Relaxed structures from a DFT study of N on Te's site in free-standing monolayer 2H-MoTe2

They can include metastable forms and reference structures, such as a clean host or a free molecule. Learned potentials proposed many of the starting structures, and made any amorphous part.

A slab (Mo36NTe71, charge -2, net moment 1 μB), relaxed in r2SCAN+rVV10:
108
Lattice="21.2375 0 0 -10.6187 18.3922 0 0 0 20" pbc="T T F"
Te -0.01 2.045 7.963
Te 7.073 2.043 8.426
Te 10.616 2.041 8.445
Te 14.16 2.041 8.426
Te 3.517 2.067 8.382
Te 17.707 2.058 8.37
Te -1.781 5.088 8.37
Te 1.78 5.087 8.377
Te 5.318 5.113 8.408
Te 15.919 5.111 8.411
Te -3.54 8.169 8.427
Te -0.001 8.17 8.399
Te 3.536 8.172 8.423
Te -5.312 11.237 8.445
Te -1.774 11.236 8.441
Te 1.765 11.237 8.441
Te 5.306 11.238 8.447
Te -7.084 14.305 8.427
Te -3.547 14.305 8.442
Te -0.006 14.304 8.438
Te 3.536 14.304 8.441
Te 7.076 14.304 8.423
Te 10.616 14.291 8.409
Te -8.883 17.372 8.38
Te -5.32 17.373 8.401
Te -1.777 17.371 8.443
Te 1.767 17.37 8.441
Te 5.308 17.368 8.398
Te 8.869 17.367 8.375
Te 8.849 5.103 8.452
Te 12.384 5.104 8.452
Te 7.075 8.174 8.453
Te 10.615 8.172 8.453
Te 14.157 8.175 8.452
Te 8.844 11.237 8.452
Te 12.39 11.237 8.451
Mo -0.012 0.261 10.067
Mo -1.564 2.942 10.06
Mo 1.532 2.938 10.069
Mo 3.512 0.012 10.159
Mo 7.051 0.002 10.217
Mo 10.615 0.001 10.233
Mo 14.178 -0.001 10.215
Mo 17.714 0.01 10.155
Mo 5.299 3.084 10.196
Mo 8.838 3.053 10.235
Mo 12.397 3.052 10.234
Mo 15.943 3.076 10.193
Mo -0.004 6.106 10.156
Mo 3.551 6.115 10.193
Mo 7.067 6.121 10.231
Mo 10.616 6.13 10.244
Mo 14.168 6.122 10.231
Mo 17.693 6.106 10.193
Mo -5.297 9.19 10.234
Mo -1.762 9.174 10.215
Mo 1.759 9.175 10.215
Mo 5.291 9.19 10.234
Mo 8.847 9.193 10.244
Mo 12.384 9.193 10.244
Mo -7.077 12.271 10.235
Mo -3.545 12.258 10.233
Mo -0.005 12.263 10.23
Mo 3.536 12.26 10.232
Mo 7.072 12.275 10.234
Mo 10.618 12.271 10.231
Mo -5.328 15.345 10.217
Mo -1.774 15.325 10.231
Mo 1.762 15.324 10.23
Mo 5.319 15.341 10.215
Mo 8.864 15.32 10.193
Mo 12.364 15.323 10.196
N -0.01 2.046 10.936
Te 3.393 2.071 11.918
Te 17.836 2.061 11.921
Te -1.719 4.974 11.921
Te 1.72 4.978 11.918
Te -8.949 17.479 11.918
Te 8.933 17.474 11.917
Te 7.032 2.043 12.009
Te 10.617 2.039 12.026
Te 14.204 2.04 12.006
Te 5.28 5.094 12.011
Te 8.836 5.098 12.025
Te 12.398 5.099 12.024
Te 15.955 5.089 12.006
Te -3.518 8.131 12.006
Te -0.002 8.109 11.991
Te 3.514 8.135 12.009
Te 7.064 8.167 12.024
Te 10.615 8.172 12.037
Te 14.168 8.166 12.024
Te -5.31 11.237 12.026
Te -1.77 11.218 12.013
Te 1.763 11.22 12.012
Te 5.304 11.239 12.023
Te 8.845 11.251 12.024
Te 12.388 11.25 12.025
Te -7.105 14.341 12.009
Te -3.56 14.316 12.013
Te -0.005 14.304 12.024
Te 3.55 14.316 12.012
Te 7.098 14.342 12.009
Te 10.614 14.333 12.01
Te -5.372 17.403 11.993
Te -1.792 17.377 12.013
Te 1.785 17.376 12.012
Te 5.361 17.399 11.991

A slab (Mo36NTe71, charge +1), relaxed in rev-vdW-DF2:
108
Lattice="21.2289 0 0 -10.6145 18.3848 0 0 0 20" pbc="T T F"
Te 0 2.042 7.957
Te 3.542 2.045 8.35
Te 7.086 2.039 8.399
Te 10.615 2.046 8.414
Te 14.143 2.04 8.399
Te 17.686 2.045 8.352
Te -1.774 5.11 8.351
Te 1.773 5.11 8.35
Te 5.314 5.111 8.377
Te 8.848 5.108 8.414
Te 12.381 5.109 8.415
Te 15.915 5.111 8.379
Te -3.541 8.181 8.398
Te 0 8.193 8.365
Te 3.541 8.181 8.397
Te 7.079 8.172 8.415
Te 10.615 8.171 8.418
Te 14.15 8.172 8.416
Te -5.311 11.233 8.416
Te -1.771 11.241 8.413
Te 1.771 11.241 8.412
Te 5.311 11.234 8.414
Te 8.846 11.232 8.415
Te 12.383 11.232 8.417
Te -7.069 14.292 8.398
Te -3.535 14.296 8.414
Te 0 14.3 8.413
Te 3.535 14.296 8.413
Te 7.069 14.292 8.398
Te 10.615 14.292 8.379
Te -8.845 17.357 8.353
Te -5.289 17.352 8.367
Te -1.764 17.362 8.413
Te 1.764 17.362 8.413
Te 5.289 17.353 8.367
Te 8.845 17.358 8.353
Mo 0 0.212 10.068
Mo -1.586 2.959 10.068
Mo 1.586 2.959 10.067
Mo 0 6.13 10.15
Mo 3.54 0 10.151
Mo 10.614 0.007 10.225
Mo 17.69 0 10.152
Mo 5.289 3.07 10.182
Mo 8.838 3.065 10.222
Mo 12.391 3.065 10.223
Mo 15.939 3.069 10.183
Mo 3.535 6.111 10.181
Mo 7.064 6.121 10.217
Mo 10.614 6.129 10.229
Mo 14.165 6.121 10.218
Mo 17.695 6.111 10.183
Mo -5.305 9.186 10.224
Mo -1.759 9.18 10.208
Mo 1.76 9.179 10.207
Mo 5.304 9.186 10.222
Mo 8.846 9.192 10.229
Mo 12.383 9.191 10.23
Mo -7.081 12.263 10.224
Mo -3.544 12.253 10.226
Mo 0 12.257 10.224
Mo 3.544 12.253 10.225
Mo 7.081 12.262 10.223
Mo 10.614 12.27 10.219
Mo -5.315 15.336 10.209
Mo -1.768 15.321 10.225
Mo 1.769 15.321 10.225
Mo 5.315 15.336 10.208
Mo 8.858 15.332 10.184
Mo 12.372 15.331 10.184
Mo -3.554 18.382 10.208
Mo 3.554 18.383 10.208
N 0 2.043 10.824
Te 3.428 2.049 11.924
Te 17.801 2.049 11.925
Te -1.719 5.01 11.923
Te 1.719 5.01 11.922
Te -8.904 17.455 11.924
Te 8.904 17.455 11.924
Te 7.044 2.043 12.014
Te 10.614 2.048 12.035
Te 14.184 2.042 12.015
Te 5.281 5.092 12.014
Te 8.836 5.105 12.034
Te 12.392 5.105 12.035
Te 15.948 5.092 12.015
Te -3.522 8.144 12.015
Te 0 8.135 12.012
Te 3.522 8.144 12.014
Te 7.07 8.163 12.034
Te 10.614 8.171 12.043
Te 14.159 8.163 12.036
Te -5.311 11.232 12.036
Te -1.769 11.222 12.028
Te 1.77 11.222 12.027
Te 5.312 11.232 12.035
Te 8.848 11.244 12.035
Te 12.38 11.244 12.035
Te -7.091 14.327 12.017
Te -3.55 14.306 12.028
Te 0 14.299 12.038
Te 3.55 14.306 12.027
Te 7.091 14.326 12.016
Te 10.614 14.329 12.016
Te -5.338 17.382 12.013
Te -1.78 17.371 12.028
Te 1.78 17.37 12.028
Te 5.338 17.381 12.013

A slab (Mo36NTe71, net moment 1 μB), relaxed in rev-vdW-DF2:
108
Lattice="21.2289 0 0 -10.6145 18.3848 0 0 0 20" pbc="T T F"
Te 0 2.042 7.959
Te 7.078 2.042 8.399
Te 10.615 2.046 8.414
Te 14.151 2.042 8.399
Te 3.532 2.053 8.351
Te 17.697 2.052 8.351
Te -1.774 5.096 8.351
Te 1.774 5.096 8.351
Te 5.314 5.111 8.379
Te 8.847 5.108 8.417
Te 12.382 5.108 8.417
Te 15.915 5.111 8.378
Te -3.538 8.173 8.399
Te 0 8.181 8.368
Te 3.538 8.173 8.399
Te 7.077 8.173 8.417
Te 10.615 8.172 8.42
Te 14.152 8.173 8.417
Te -5.31 11.235 8.415
Te -1.771 11.237 8.411
Te 1.77 11.237 8.411
Te 5.31 11.234 8.414
Te 8.845 11.235 8.417
Te 12.384 11.235 8.418
Te -7.075 14.299 8.4
Te -3.538 14.298 8.412
Te 0 14.3 8.409
Te 3.538 14.298 8.411
Te 7.075 14.299 8.399
Te 10.614 14.293 8.38
Te -8.857 17.365 8.351
Te -5.3 17.36 8.368
Te -1.767 17.364 8.41
Te 1.767 17.364 8.41
Te 5.3 17.36 8.368
Te 8.857 17.365 8.351
Mo 0 0.228 10.068
Mo 1.57 2.949 10.067
Mo -1.571 2.95 10.067
Mo 3.531 0.005 10.151
Mo 7.058 -0.002 10.206
Mo 10.614 0.005 10.221
Mo 14.171 -0.002 10.205
Mo 17.698 0.005 10.151
Mo 5.288 3.077 10.184
Mo 8.837 3.063 10.222
Mo 12.392 3.062 10.221
Mo 15.941 3.077 10.183
Mo 0 6.12 10.15
Mo 3.539 6.106 10.183
Mo 7.065 6.122 10.218
Mo 10.614 6.129 10.23
Mo 14.164 6.122 10.218
Mo 17.69 6.106 10.183
Mo -5.301 9.187 10.222
Mo -1.758 9.177 10.205
Mo 1.758 9.177 10.205
Mo 5.301 9.187 10.221
Mo 8.846 9.193 10.23
Mo 12.383 9.193 10.23
Mo -7.078 12.266 10.222
Mo -3.542 12.254 10.222
Mo 0 12.257 10.22
Mo 3.542 12.255 10.221
Mo 7.078 12.266 10.222
Mo 10.614 12.271 10.219
Mo -5.317 15.339 10.206
Mo -1.769 15.322 10.22
Mo 1.769 15.321 10.22
Mo 5.317 15.339 10.205
Mo 8.865 15.333 10.184
Mo 12.364 15.333 10.184
N 0 2.042 10.888
Te 3.415 2.056 11.929
Te 17.814 2.056 11.929
Te -1.718 4.994 11.929
Te 1.718 4.994 11.928
Te -8.917 17.464 11.931
Te 8.916 17.464 11.931
Te 7.037 2.044 12.012
Te 10.615 2.045 12.031
Te 14.192 2.043 12.012
Te 5.281 5.092 12.016
Te 8.836 5.103 12.032
Te 12.394 5.103 12.032
Te 15.948 5.092 12.016
Te -3.519 8.137 12.012
Te 0 8.124 12.006
Te 3.519 8.138 12.012
Te 7.067 8.165 12.032
Te 10.614 8.172 12.041
Te 14.161 8.165 12.032
Te -5.309 11.235 12.032
Te -1.768 11.22 12.022
Te 1.768 11.22 12.022
Te 5.309 11.235 12.032
Te 8.847 11.247 12.033
Te 12.382 11.247 12.033
Te -7.096 14.334 12.013
Te -3.551 14.309 12.021
Te 0 14.3 12.031
Te 3.551 14.309 12.021
Te 7.096 14.334 12.013
Te 10.614 14.331 12.017
Te -5.348 17.388 12.007
Te -1.782 17.371 12.022
Te 1.783 17.371 12.022
Te 5.348 17.388 12.007

A slab (Mo36NTe71, charge -1), relaxed in rev-vdW-DF2:
108
Lattice="21.2289 0 0 -10.6145 18.3848 0 0 0 20" pbc="T T F"
Te 0 2.042 7.957
Te 7.071 2.043 8.403
Te 10.614 2.043 8.418
Te 14.158 2.043 8.403
Te 3.522 2.06 8.354
Te 17.707 2.06 8.354
Te -1.777 5.084 8.354
Te 1.777 5.084 8.354
Te 5.316 5.111 8.382
Te 8.846 5.104 8.423
Te 12.383 5.104 8.423
Te 15.913 5.111 8.382
Te -3.536 8.165 8.403
Te 0 8.168 8.373
Te 3.536 8.165 8.403
Te 7.075 8.172 8.423
Te 10.614 8.17 8.426
Te 14.154 8.172 8.423
Te -5.308 11.234 8.418
Te -1.77 11.233 8.414
Te 1.77 11.233 8.414
Te 5.308 11.234 8.418
Te 8.843 11.235 8.423
Te 12.386 11.235 8.423
Te -7.08 14.303 8.403
Te -3.54 14.299 8.415
Te 0 14.299 8.412
Te 3.54 14.299 8.415
Te 7.08 14.303 8.403
Te 10.614 14.289 8.381
Te -8.87 17.367 8.355
Te -5.31 17.364 8.373
Te -1.77 17.364 8.414
Te 1.77 17.364 8.414
Te 5.31 17.364 8.373
Te 8.869 17.367 8.355
Mo 0 0.249 10.069
Mo -1.554 2.94 10.068
Mo 1.554 2.939 10.068
Mo 3.522 0.009 10.153
Mo 10.614 0.002 10.224
Mo 17.707 0.009 10.153
Mo 5.289 3.083 10.187
Mo 8.837 3.057 10.225
Mo 12.393 3.056 10.225
Mo 15.94 3.083 10.188
Mo 0 6.109 10.153
Mo 3.546 6.102 10.188
Mo 7.066 6.121 10.222
Mo 10.614 6.126 10.234
Mo 14.163 6.122 10.222
Mo 17.683 6.102 10.188
Mo -5.297 9.187 10.225
Mo -1.757 9.173 10.208
Mo 1.757 9.173 10.208
Mo 5.297 9.187 10.225
Mo 8.844 9.192 10.234
Mo 12.385 9.192 10.234
Mo -7.074 12.267 10.225
Mo -3.54 12.254 10.224
Mo 0 12.256 10.221
Mo 3.541 12.254 10.224
Mo 7.074 12.267 10.225
Mo 10.614 12.268 10.222
Mo -5.318 15.34 10.208
Mo -1.769 15.32 10.221
Mo 1.769 15.32 10.221
Mo 5.317 15.34 10.208
Mo 8.872 15.325 10.188
Mo 12.357 15.325 10.188
Mo -3.56 18.382 10.208
Mo 3.561 18.383 10.208
N 0 2.044 10.944
Te 3.402 2.063 11.936
Te 17.827 2.063 11.936
Te -1.719 4.978 11.936
Te 1.719 4.978 11.936
Te -8.931 17.47 11.936
Te 8.931 17.47 11.936
Te 7.03 2.043 12.014
Te 10.614 2.041 12.033
Te 14.199 2.043 12.014
Te 5.282 5.091 12.021
Te 8.835 5.1 12.034
Te 12.394 5.1 12.034
Te 15.947 5.092 12.021
Te -3.516 8.13 12.014
Te 0 8.111 12.005
Te 3.516 8.13 12.014
Te 7.065 8.164 12.034
Te 10.614 8.17 12.043
Te 14.164 8.164 12.034
Te -5.306 11.235 12.033
Te -1.767 11.216 12.022
Te 1.767 11.216 12.022
Te 5.306 11.235 12.033
Te 8.845 11.247 12.034
Te 12.384 11.247 12.034
Te -7.1 14.338 12.015
Te -3.553 14.31 12.022
Te 0 14.299 12.031
Te 3.553 14.31 12.022
Te 7.1 14.338 12.014
Te 10.614 14.327 12.021
Te -5.359 17.393 12.005
Te -1.786 17.37 12.022
Te 1.786 17.37 12.022
Te 5.359 17.392 12.005
